Relaxed structures from a DFT study of these cases:
- an O vacancy with 2 N in place of 2 O beside it near the interface of amorphous HfO2 on amorphous InGaZn4O7
- an O vacancy near the interface of amorphous HfO2 on amorphous InGaZn4O7

They can include metastable forms and reference structures, such as a clean host or a free molecule. Learned potentials proposed many of the starting structures, and made any amorphous part.

A periodic cell (Ga11Hf40In11N2O154Zn44, charge +2), relaxed in r2SCAN:
262
Lattice="11 0 0 0 11 0 0 0 26.5684" pbc="T T T"
O 4.365 8.575 0.159
O 10.936 7.082 0.522
O 2.966 6.428 0.628
O 9.709 9.452 0.839
In 1.45 2.468 0.884
O 6.729 8.919 0.943
Zn 0.155 10.733 1.046
Zn 7.337 7.07 1.075
O 6.182 5.504 1.287
Zn 5.914 1.747 1.433
O 1.294 4.441 1.472
Zn 2.846 8.298 1.469
O 1.849 9.9 1.476
O 5.165 10.937 1.541
In 7.977 10.444 1.576
O 10.852 1.501 2.032
Zn 4.419 5.942 1.951
Zn 10.148 7.869 2.158
Zn 3.312 10.99 2.15
O 7.785 1.369 2.295
O 2.612 1.78 2.486
O 5.383 3.193 2.565
O 8.897 4.039 2.633
Zn 5.521 9.065 2.557
Zn 6.921 4.3 2.667
Ga 9.287 2.275 2.781
O 8.414 7.17 2.755
O 4.215 7.72 2.871
Zn 1.46 5.09 3.237
O 3.451 5.32 3.572
O 0.105 6.439 3.616
O 7.055 9.878 3.591
Zn 0.971 1.731 3.748
In 3.727 3.131 3.739
O 10.23 9.095 3.894
O 3.996 10.506 3.994
In 9.064 5.61 4.08
Zn 5.798 0.175 4.377
O 1.704 3.431 4.433
Zn 8.205 8.581 4.445
O 9.922 1.764 4.519
O 7.116 4.748 4.603
Ga 3.591 6.932 4.594
O 2.185 8.279 4.575
Ga 0.394 7.887 4.729
Zn 10.106 10.832 4.774
O 5.035 1.987 5.037
O 1.24 0.198 5.13
Ga 2.741 9.962 5.156
Zn 6.382 3.261 5.487
O 8.262 7.068 5.65
O 5.058 7.282 5.65
O 10.058 4.841 5.82
Zn 1.058 4.562 5.931
Zn 6.519 6.042 6.014
Zn 9.561 2.95 6.111
O 2.432 5.968 6.174
O 8.943 10.215 6.199
O 6.023 10.753 6.369
O 0.117 7.812 6.541
Ga 1.139 1.236 6.701
Zn 5.385 8.892 6.654
Zn 4.696 1.217 6.778
O 7.791 2.235 6.79
O 3.352 9.425 6.85
O 0.428 2.893 6.946
O 5.454 4.445 6.928
Ga 7.712 0.3 7.008
In 9.494 6.436 7.271
O 2.855 1.058 7.365
Zn 3.731 5.152 7.429
Zn 2.021 7.571 7.414
Zn 10.327 9.415 7.471
O 0.048 0.222 7.792
O 7.766 5.298 8.048
O 6.367 8.128 8.234
In 6.74 3.423 8.393
Ga 2.747 10.409 8.449
O 5.199 1.954 8.53
O 10.743 5.512 8.71
O 3.423 6.843 8.729
O 1.522 9.019 8.717
Zn 0.585 3.778 8.761
O 2.57 4.06 8.765
O 9.522 8.151 8.795
O 7.604 10.959 8.817
Zn 3.249 2.268 9.162
Zn 4.595 8.287 9.289
In 6.59 6.281 9.442
O 4.282 10.177 9.548
Zn 5.902 0.47 9.556
Ga 0.231 0.781 9.555
In 7.847 9.061 9.619
O 2.088 0.65 9.806
O 10.826 2.475 9.935
O 5.093 4.949 10.081
In 3.029 5.513 10.317
Ga 10.068 5.99 10.324
O 7.169 3.15 10.472
In 0.468 8.924 10.467
O 10.256 10.585 10.545
O 5.905 7.823 10.712
O 8.254 6.287 10.833
O 3.783 2.211 11.117
O 0.21 7.088 11.246
Zn 5.279 3.464 11.258
O 5.98 0.394 11.492
Zn 8.169 4.376 11.588
O 10.128 4.531 11.557
In 3.702 10.988 11.555
O 8.118 9.196 11.707
Zn 10.306 2.541 11.776
O 1.945 4.584 11.85
O 1.852 9.821 11.899
O 3.561 6.666 12.108
Zn 7.036 1.856 12.211
Zn 2.256 2.708 12.165
Zn 9.278 10.794 12.222
Ga 5.151 7.51 12.339
Zn 8.178 7.376 12.554
Zn 6.497 9.954 12.644
Zn 2.389 8.178 12.729
O 4.592 9.233 12.738
N 8.847 1.647 12.826
Zn 0.147 5.572 12.858
O 0.794 1.777 13.003
N 5.763 3.097 13.136
O 8.058 4.339 13.517
Zn 2.797 5.294 13.466
O 3.866 0.636 13.631
O 6.341 6.847 13.558
Zn 1.099 10.803 13.665
O 1.375 6.845 13.763
O 9.524 6.758 13.799
O 10.202 9.945 13.775
O 2.817 3.216 14.173
Zn 10.88 8.129 14.218
Ga 8.993 2.857 14.348
Zn 6.341 4.751 14.263
O 7.175 9.476 14.366
O 10.642 4.206 14.531
O 2.031 9.186 14.546
Hf 4.527 2.271 14.638
Zn 3.949 9.94 14.58
Hf 0.964 2.571 15.001
O 3.175 5.763 15.263
Hf 8.864 10.102 15.365
O 1.519 0.707 15.508
Hf 9.412 5.616 15.525
O 10.085 1.831 15.559
Hf 6.558 7.815 15.572
O 4.384 8.331 15.59
O 7.377 5.882 15.663
O 5.18 4.025 15.827
Hf 2.276 7.519 15.768
O 5.063 1.086 16.136
O 8.386 3.679 16.055
O 0.256 7.125 16.059
O 8.591 8.182 16.084
O 7.863 0.585 16.297
O 10.536 9.713 16.453
O 1.774 3.451 16.68
Hf 3.379 4.753 16.981
O 5.613 6.703 17.109
O 6.234 9.285 17.051
Hf 1.256 10.67 17.232
O 2.489 9.068 17.301
Hf 8.951 2.114 17.364
Hf 6.611 4.908 17.416
O 9.518 5.985 17.533
Hf 6.105 0.252 17.557
O 2.994 6.604 17.649
Hf 10.213 7.983 17.656
Hf 4.496 8.281 17.848
O 10.544 0.969 18.128
O 2.227 1.081 18.212
O 10.218 3.499 18.337
O 4.864 4.338 18.346
O 7.635 3.393 18.52
Hf 1.024 2.581 18.577
O 4.656 10.202 18.641
O 7.811 0.736 18.763
O 8.659 8.792 18.764
O 0.156 9.569 18.81
O 7.378 6 18.999
O 2.339 4.135 19.091
O 5.336 1.682 19.2
O 0.503 7.124 19.282
Hf 9.106 4.954 19.391
Hf 9.463 10.645 19.622
O 5.471 7.784 19.698
Hf 4.226 3.349 20.026
Hf 7.575 7.801 20.172
Hf 1.669 5.745 20.262
Hf 4.379 0.081 20.378
Hf 7.229 2.092 20.448
Hf 1.122 8.86 20.44
O 0.804 2.146 20.537
O 2.427 10.412 20.467
O 10.848 4.787 20.688
O 2.704 7.564 20.707
O 9.12 1.317 20.769
O 8.503 3.777 20.933
O 8.96 6.551 20.892
O 3.42 1.751 21.1
O 5.862 3.553 21.078
O 8.531 9.552 21.132
O 10.955 10.474 21.149
O 6.256 0.42 21.23
O 3.519 5.021 21.173
Hf 10.214 2.833 21.608
Hf 4.659 7.484 21.579
O 4.591 9.573 21.823
Hf 1.662 0.766 21.86
O 0.002 8.024 22.042
O 6.68 8.166 22.09
O 1.34 5.911 22.34
O 5.779 5.977 22.506
Hf 10.068 6.037 22.563
O 7.458 2.317 22.722
Hf 9.823 9.814 22.804
Hf 6.358 10.154 22.79
O 10.896 1.285 22.911
O 1.734 3.265 22.965
Hf 6.553 4.119 22.977
O 1.748 9.721 22.974
Hf 2.971 4.699 23.134
O 10.277 4.031 23.237
O 3.584 7.258 23.322
O 8.206 5.483 23.441
Hf 1.571 7.712 23.449
O 8.201 10.779 23.546
O 8.923 8.082 23.619
O 4.631 3.53 23.66
O 2.397 1.004 23.788
Hf 7.051 7.126 23.993
O 5.64 0.54 24.202
Hf 0.549 2.478 24.525
O 10.976 6.712 24.478
O 5.935 8.848 24.509
Hf 7.721 1.476 24.65
O 10.775 9.641 24.671
O 2.456 5.682 24.841
Hf 4.045 1.917 24.882
Zn 9.147 4.104 24.947
O 9.532 2.042 25.028
O 7.239 3.577 24.982
Hf 1.852 10.419 24.988
O 5.602 6.063 25.16
O 2.167 8.407 25.266
Hf 3.93 7.143 25.448
O 2.401 2.914 25.631
Hf 9.858 8.073 25.622
O 3.638 0.044 25.806
O 10.965 4.075 25.772
O 8.13 7.102 25.842
O 0.807 0.862 26.033
Hf 5.503 10.148 26.116
Zn 5.944 4.387 26.241
O 7.248 0.318 26.29
O 5.186 2.562 26.356
Hf 1.109 5.613 26.412

A periodic cell (Ga11Hf40In11N2O154Zn44), relaxed in r2SCAN:
262
Lattice="11 0 0 0 11 0 0 0 26.5684" pbc="T T T"
O 4.353 8.561 0.163
O 10.932 7.066 0.493
O 2.953 6.427 0.635
O 9.713 9.434 0.817
In 1.417 2.454 0.863
O 6.722 8.907 0.934
Zn 7.324 7.054 1.043
Zn 0.158 10.716 1.036
O 6.17 5.486 1.276
Zn 5.881 1.737 1.431
O 1.273 4.431 1.466
Zn 2.838 8.287 1.476
O 1.833 9.88 1.526
In 7.976 10.431 1.546
O 5.137 10.927 1.517
O 10.827 1.493 2.029
Zn 4.413 5.937 1.954
Zn 10.144 7.855 2.135
Zn 3.295 10.993 2.161
O 7.772 1.36 2.257
O 2.579 1.782 2.487
Zn 5.509 9.071 2.536
O 5.344 3.185 2.556
O 8.864 4.03 2.64
Zn 6.881 4.292 2.685
O 8.406 7.166 2.729
Ga 9.261 2.267 2.781
O 4.216 7.716 2.882
Zn 1.44 5.093 3.232
O 3.43 5.326 3.578
O 0.088 6.455 3.607
O 7.035 9.891 3.582
In 3.704 3.13 3.749
Zn 0.942 1.737 3.75
O 10.203 9.11 3.897
O 3.973 10.52 4.008
In 9.028 5.611 4.077
Zn 5.777 0.171 4.401
O 1.678 3.44 4.442
Zn 8.178 8.57 4.396
O 9.89 1.772 4.524
O 7.08 4.753 4.618
Ga 3.577 6.939 4.607
O 2.168 8.292 4.575
Ga 0.373 7.903 4.729
Zn 10.068 10.837 4.808
O 5.016 1.993 5.046
O 1.216 0.218 5.148
Ga 2.714 9.976 5.167
Zn 6.368 3.266 5.541
O 8.243 7.083 5.618
O 5.039 7.287 5.676
O 10.03 4.854 5.811
Zn 1.031 4.575 5.95
Zn 9.523 2.967 6.131
Zn 6.501 6.034 6.072
O 2.401 5.99 6.184
O 8.922 10.256 6.249
O 6 10.774 6.391
O 0.103 7.841 6.543
Ga 1.111 1.259 6.723
Zn 5.359 8.905 6.675
Zn 4.673 1.247 6.799
O 7.756 2.278 6.825
O 5.382 4.42 6.93
O 3.313 9.451 6.867
Ga 7.685 0.348 7.039
O 0.394 2.914 6.964
In 9.453 6.467 7.255
O 2.828 1.093 7.393
Zn 3.692 5.176 7.449
Zn 1.986 7.593 7.446
Zn 10.323 9.428 7.526
O 0.02 0.248 7.811
O 7.67 5.37 7.984
O 6.338 8.178 8.257
In 6.634 3.503 8.494
Ga 2.706 10.435 8.473
O 5.177 1.963 8.556
O 10.685 5.521 8.677
O 3.406 6.89 8.746
Zn 0.523 3.786 8.812
O 2.508 4.114 8.784
O 9.441 8.136 8.757
O 1.475 9.044 8.753
O 7.568 0.019 8.852
Zn 3.215 2.325 9.175
Zn 4.593 8.319 9.32
In 6.631 6.336 9.497
Zn 5.846 0.467 9.586
Ga 0.178 0.808 9.582
In 7.847 9.121 9.628
O 4.229 10.197 9.584
O 2.028 0.648 9.832
O 10.728 2.486 9.967
O 5.115 4.942 9.984
In 3.052 5.554 10.334
Ga 10.097 6.047 10.313
O 7.194 3.309 10.566
In 0.598 9.013 10.612
O 10.254 10.566 10.568
O 5.941 7.897 10.735
O 8.293 6.341 10.876
O 3.726 2.319 11.084
O 0.344 7.098 11.168
Zn 5.236 3.601 11.389
O 5.87 0.424 11.535
O 10.224 4.615 11.533
In 3.652 0.155 11.576
O 8.089 9.311 11.706
Zn 8.295 4.43 11.759
Zn 10.241 2.618 11.857
O 1.986 4.721 11.91
O 3.741 6.626 12.121
O 1.895 9.902 12.052
Zn 6.967 1.93 12.151
Zn 2.259 2.82 12.204
Zn 9.287 10.892 12.251
Ga 5.285 7.532 12.391
Zn 8.289 7.537 12.53
Zn 6.482 10.035 12.7
Zn 0.346 5.73 12.791
Zn 2.754 8.342 12.767
N 8.736 1.67 12.856
O 4.588 9.214 12.862
O 0.741 1.957 13.008
N 5.755 3.21 13.241
Zn 2.919 5.36 13.539
O 6.486 6.788 13.545
O 3.592 0.703 13.632
O 9.734 7.022 13.669
Zn 1.264 0.043 13.757
O 8.519 4.455 13.764
O 1.664 7.201 13.79
O 10.245 10.051 13.781
Zn 6.565 4.775 14.066
O 2.833 3.299 14.169
Zn 0.141 8.36 14.201
O 7.15 9.312 14.341
Ga 8.54 2.688 14.453
O 0.115 4.733 14.55
Hf 4.537 2.344 14.633
Zn 4.045 10.128 14.805
Hf 0.896 2.873 14.959
O 1.971 9.534 15.072
Hf 9.56 5.826 15.315
Hf 8.877 9.873 15.293
O 3.145 5.756 15.367
O 1.207 0.959 15.552
Hf 6.579 7.62 15.598
O 4.4 8.32 15.621
O 9.975 2.521 15.656
O 7.436 5.67 15.7
O 5.09 0.689 15.851
Hf 2.352 7.561 15.861
O 0.332 7.17 16.029
O 8.642 7.907 15.992
O 7.501 3.018 16.061
O 4.895 3.782 16.088
O 8.045 0.379 16.245
O 10.488 9.583 16.446
O 1.722 3.462 16.749
O 5.556 6.548 17.027
O 6.373 9.12 17.047
Hf 1.274 10.549 17.014
Hf 3.32 4.71 17.083
Hf 6.515 4.667 17.316
Hf 6.19 0.084 17.388
Hf 8.86 2.103 17.38
O 9.66 5.848 17.449
O 2.571 8.991 17.494
Hf 10.261 7.85 17.666
O 3.002 6.585 17.767
Hf 4.525 8.173 17.873
O 10.502 0.883 18.029
O 2.209 0.931 18.123
O 10.16 3.369 18.432
Hf 1.003 2.427 18.479
O 4.837 4.413 18.496
O 7.635 3.395 18.579
O 4.788 10.143 18.581
O 7.764 0.696 18.699
O 8.692 8.732 18.699
O 0.188 9.52 18.743
O 7.426 5.993 18.868
O 2.309 4.03 19.142
O 5.305 1.691 19.18
Hf 9.077 4.921 19.331
O 0.515 7.069 19.271
Hf 9.498 10.599 19.514
O 5.485 7.689 19.687
Hf 4.215 3.316 20.05
Hf 7.589 7.742 20.101
Hf 1.684 5.692 20.248
Hf 4.402 0.053 20.293
Hf 7.217 2.052 20.425
Hf 1.157 8.836 20.36
O 2.463 10.371 20.423
O 0.825 2.078 20.481
O 9.122 1.279 20.678
O 10.844 4.776 20.686
O 2.705 7.528 20.722
O 8.944 6.505 20.868
O 8.488 3.762 20.957
O 3.431 1.679 21.114
O 5.864 3.493 21.102
O 8.544 9.498 21.052
O 10.965 10.426 21.087
O 6.251 0.38 21.2
O 3.557 5.048 21.173
Hf 10.223 2.792 21.521
Hf 4.667 7.414 21.557
Hf 1.678 0.712 21.81
O 4.598 9.517 21.759
O 0.015 7.989 21.992
O 6.686 8.122 22.067
O 1.354 5.878 22.331
O 5.802 5.926 22.523
Hf 10.097 5.973 22.506
O 7.477 2.242 22.703
Hf 9.797 9.745 22.715
O 10.916 1.28 22.846
Hf 6.316 10.111 22.761
Hf 6.613 4.066 22.948
O 1.777 9.704 22.936
O 1.804 3.284 22.969
Hf 3.038 4.713 23.137
O 10.311 3.965 23.194
O 3.591 7.203 23.311
O 8.239 5.438 23.444
Hf 1.578 7.697 23.395
O 8.186 10.71 23.497
O 8.928 8.034 23.577
O 4.668 3.504 23.659
O 2.363 0.998 23.771
Hf 7.057 7.089 23.96
O 5.629 0.5 24.181
O 10.996 6.685 24.447
Hf 0.575 2.462 24.459
O 5.907 8.803 24.492
Hf 7.748 1.417 24.611
O 10.774 9.61 24.605
Hf 4.04 1.897 24.859
Zn 9.166 4.056 24.905
O 2.487 5.644 24.863
Hf 1.836 10.399 24.949
O 9.554 1.994 24.984
O 7.254 3.521 24.965
O 5.604 6.048 25.168
O 2.171 8.389 25.226
Hf 3.932 7.131 25.443
O 2.403 2.876 25.63
Hf 9.868 8.048 25.571
O 10.978 4.044 25.747
O 3.626 0.01 25.768
O 8.134 7.098 25.817
O 0.804 0.828 26.025
Hf 5.492 10.124 26.098
Zn 5.948 4.357 26.213
O 7.251 0.274 26.254
O 5.175 2.535 26.341
Hf 1.109 5.594 26.393

A periodic cell (Ga11Hf40In11N2O154Zn44, charge +4), relaxed in r2SCAN:
262
Lattice="11 0 0 0 11 0 0 0 26.5684" pbc="T T T"
O 4.31 8.573 0.192
O 2.916 6.391 0.587
O 10.893 7.136 0.561
In 1.438 2.502 0.919
O 9.643 9.508 0.89
O 6.647 8.968 1.021
Zn 7.283 7.126 1.135
Zn 0.104 10.763 1.1
O 6.114 5.566 1.318
O 1.127 4.465 1.429
O 1.814 9.914 1.399
Zn 5.839 1.813 1.536
Zn 2.786 8.287 1.485
O 5.112 0 1.616
In 7.908 10.478 1.653
O 10.799 1.537 2.027
Zn 4.331 5.92 1.969
Zn 10.082 7.862 2.205
Zn 3.244 10.983 2.178
O 7.717 1.408 2.34
O 2.576 1.789 2.5
O 8.848 4.069 2.649
O 5.341 3.258 2.683
Zn 6.888 4.371 2.674
Zn 5.461 9.038 2.652
Ga 9.234 2.307 2.789
O 8.342 7.192 2.8
O 4.144 7.693 2.88
Zn 1.352 5.076 3.209
O 3.33 5.318 3.582
O 0.008 6.397 3.647
O 6.987 9.884 3.642
Zn 0.902 1.727 3.739
In 3.639 3.146 3.787
O 10.197 9.063 3.905
O 3.925 10.401 3.988
In 8.987 5.622 4.124
Zn 5.693 0.14 4.399
O 1.607 3.429 4.421
O 9.875 1.743 4.508
O 2.094 8.203 4.537
Zn 8.148 8.601 4.519
O 7.061 4.754 4.631
Ga 3.526 6.914 4.601
Zn 10.067 10.814 4.727
Ga 0.312 7.828 4.771
O 4.917 1.907 5.036
O 1.194 0.158 5.058
Ga 2.65 9.875 5.135
Zn 6.281 3.205 5.316
O 8.198 7.065 5.69
O 4.978 7.217 5.687
Zn 0.944 4.541 5.919
O 9.964 4.805 5.86
Zn 9.48 2.917 6.086
Zn 6.457 5.994 6.078
O 8.835 10.177 6.099
O 2.305 5.912 6.268
O 5.909 10.687 6.411
Ga 1.092 1.18 6.628
O 0.005 7.751 6.572
O 7.687 2.194 6.674
Zn 5.322 8.811 6.702
Zn 4.59 1.167 6.784
O 5.282 4.298 6.823
O 3.202 9.278 6.828
Ga 7.625 0.277 6.92
O 0.368 2.819 6.917
In 9.393 6.39 7.317
O 2.769 0.93 7.353
Zn 3.633 5.059 7.436
Zn 10.119 9.347 7.399
Zn 1.891 7.436 7.531
O 0.046 0.072 7.683
O 7.573 5.297 7.953
In 6.589 3.376 8.218
O 6.326 8.107 8.308
Ga 2.554 10.216 8.361
O 5.11 1.833 8.587
O 7.636 0.001 8.737
Zn 0.599 3.71 8.701
O 10.619 5.383 8.726
O 3.468 6.648 8.81
O 9.374 8.162 8.82
O 1.397 8.828 8.847
O 2.568 3.916 8.869
Zn 3.167 2.099 9.193
Zn 4.596 8.119 9.3
Zn 5.743 0.21 9.442
Ga 0.144 0.682 9.42
O 4.149 9.999 9.46
In 6.627 6.16 9.573
O 1.969 0.512 9.744
O 10.752 2.387 9.826
In 7.691 9.085 9.832
O 7.336 2.792 10.141
O 5.266 4.611 10.165
In 3.241 5.315 10.411
Ga 10.116 5.728 10.424
In 10.928 8.722 10.397
O 9.998 10.675 10.409
Zn 8.227 1.067 10.519
O 6.008 7.75 10.792
O 8.273 5.899 10.926
Zn 5.512 2.786 10.988
O 6.77 10.775 11.088
O 3.886 1.7 11.182
O 0.275 6.866 11.27
In 3.242 10.632 11.305
Zn 8.31 3.893 11.36
O 8.831 8.698 11.626
O 10.185 4.285 11.652
Zn 10.758 2.355 11.759
O 1.48 9.614 11.793
O 2.224 4.394 11.981
O 3.614 6.736 12.13
Zn 9.319 10.511 12.332
N 8.952 1.551 12.429
Zn 2.604 2.538 12.365
Ga 5.147 7.718 12.402
Zn 8.317 7.123 12.609
Zn 2.055 7.97 12.554
O 4.559 9.461 12.566
Zn 6.303 10.589 12.93
N 5.971 3.097 12.987
O 6.752 4.082 13.032
Zn 0.139 5.411 12.97
O 1.026 1.593 13.068
Zn 2.852 5.359 13.511
O 6.402 7.054 13.636
Zn 1.083 10.677 13.767
O 4.996 0.658 13.948
O 1.32 6.751 13.869
O 10.308 9.765 13.875
Ga 9.248 2.425 14.034
O 9.536 6.321 14.02
O 3.006 2.951 14.285
O 10.746 3.864 14.305
O 7.331 9.651 14.318
Zn 10.685 7.891 14.425
O 2.296 9.224 14.351
Zn 4.085 10.034 14.517
Zn 6.226 5.338 14.556
Hf 4.774 2.356 14.936
Hf 1.099 2.534 15.185
O 3.342 5.86 15.248
O 10.057 1.345 15.332
O 8.35 3.397 15.325
Hf 9.027 10.352 15.391
O 1.637 0.655 15.588
Hf 6.774 8.079 15.615
O 4.571 8.459 15.556
Hf 9.497 5.057 15.725
Hf 2.491 7.691 15.703
O 5.336 4.209 15.829
O 7.616 5.927 15.818
O 8.736 8.418 16.127
O 0.556 7.622 16.207
O 7.769 0.715 16.321
O 4.97 1.483 16.639
O 2.171 3.502 16.645
O 10.54 10.045 16.666
O 10.703 3.425 16.895
Hf 3.55 4.906 17.032
Hf 9.022 2.137 17.142
O 5.747 6.921 17.092
O 6.308 9.484 17.077
O 2.717 9.284 17.248
Hf 1.401 10.768 17.377
O 9.808 6.082 17.508
Hf 6.662 5.22 17.568
Hf 6.184 0.438 17.726
O 3.134 6.783 17.652
Hf 10.271 8.169 17.664
O 8.248 3.933 17.866
Hf 4.612 8.472 17.862
O 2.194 1.322 18.276
O 10.466 1.299 18.321
O 5.026 4.431 18.42
Hf 1.026 2.858 18.51
O 4.748 10.343 18.749
O 7.889 1.056 18.823
O 8.694 8.977 18.826
O 0.263 9.702 18.88
O 2.54 4.279 19.008
O 7.495 6.234 19.062
Hf 9.267 5.227 19.348
O 5.445 1.8 19.401
O 0.48 7.244 19.389
Hf 9.526 10.811 19.672
O 5.568 7.954 19.752
O 0.108 4.49 19.94
Hf 4.28 3.434 20.085
Hf 1.74 5.836 20.185
Hf 7.654 7.986 20.284
Hf 4.412 0.164 20.496
O 0.844 2.127 20.496
O 8.68 3.654 20.46
Hf 1.149 8.939 20.536
O 2.474 10.501 20.504
Hf 7.23 2.118 20.711
O 2.761 7.635 20.706
O 9.068 6.592 20.935
O 9.092 1.254 21.059
O 5.931 3.732 21.136
O 3.473 1.851 21.197
O 8.664 9.602 21.187
O 0.026 10.577 21.178
O 6.314 0.393 21.327
O 3.446 5.003 21.254
Hf 10.288 2.873 21.53
Hf 4.681 7.615 21.617
Hf 1.678 0.861 21.892
O 4.56 9.665 21.937
O -0.001 8.182 22.147
O 1.177 5.944 22.208
O 6.717 8.303 22.176
O 5.782 6.112 22.495
O 7.404 2.515 22.776
Hf 9.927 6.323 22.776
Hf 9.857 10.045 22.845
O 1.464 3.218 22.882
O 10.09 4.282 22.927
O 10.847 1.251 22.961
O 1.792 9.77 23.034
Hf 6.29 10.226 22.957
Hf 6.35 4.267 23.13
Hf 2.722 4.651 23.117
O 3.581 7.346 23.332
Hf 1.585 7.754 23.474
O 8.094 5.575 23.573
O 8.147 10.868 23.607
O 4.449 3.601 23.684
O 8.923 8.134 23.674
O 2.347 1.078 23.869
Hf 7.013 7.245 24.086
O 5.596 0.683 24.259
Hf 0.486 2.408 24.596
O 10.974 6.82 24.56
O 5.857 8.918 24.601
Hf 7.64 1.549 24.734
O 10.753 9.748 24.733
Zn 9.089 4.157 24.791
O 2.353 5.775 24.753
Hf 3.987 1.978 24.972
O 9.477 2.123 25.019
Hf 1.838 10.439 25.048
O 7.151 3.611 25.05
O 5.569 6.053 25.126
O 2.141 8.432 25.298
Hf 3.896 7.157 25.456
O 2.324 3.024 25.633
O 10.911 4.176 25.567
Hf 9.826 8.195 25.703
O 3.603 0.105 25.874
O 8.079 7.248 25.907
O 0.776 0.913 26.083
O 7.208 0.357 26.335
Zn 5.907 4.43 26.326
Hf 5.441 10.187 26.259
Hf 1.025 5.659 26.373
O 5.09 2.636 26.46
